Relaxed surfaces of Ba2PbSO6 (Cmc21)

Miller indices refer to the conventional cell with roughly a = 9.9 Å, b = 12.5 Å, c = 6.1 Å. A slab's termination, or an adsorbate's site, needn't be the most stable one. Unless it was free, the lattice is the bulk crystal's, which may come from another functional.

A (010) slab (8 Ba, 24 O, 4 Pb and 4 S atoms), relaxed in r2SCAN:
40
Lattice="6.0116 0 0 0 9.672 0 0 0 28.4254" pbc="T T F"
O 5.166 3.613 8.137
O 5.166 6.059 8.137
S 4.75 4.836 8.84
O 3.274 4.836 9.037
Ba 1.465 2.813 9.491
Ba 1.465 6.859 9.491
Pb 4.581 0 9.802
O 5.418 4.836 10.206
O 3.059 1.416 10.771
O 3.059 8.256 10.771
O 0.066 1.418 10.979
O 0.066 8.255 10.979
O 2.35 4.836 11.818
Pb 1.567 0 11.968
Ba 4.48 2.758 12.334
Ba 4.48 6.914 12.334
O 0.228 4.836 13.024
S 1.696 4.836 13.165
O 2.13 3.616 13.889
O 2.13 6.056 13.889
O 5.136 1.22 14.536
O 5.136 8.452 14.536
S 4.701 0 15.261
O 3.234 0 15.402
Ba 1.474 2.078 16.092
Ba 1.474 7.594 16.092
Pb 4.573 4.836 16.457
O 5.356 0 16.607
O 3.072 3.419 17.447
O 3.072 6.254 17.447
O 0.053 3.42 17.655
O 0.053 6.252 17.655
O 2.412 0 18.219
Pb 1.575 4.836 18.623
Ba 4.471 2.023 18.934
Ba 4.471 7.649 18.934
O 0.268 0 19.389
S 1.744 0 19.585
O 2.16 1.223 20.288
O 2.16 8.449 20.288
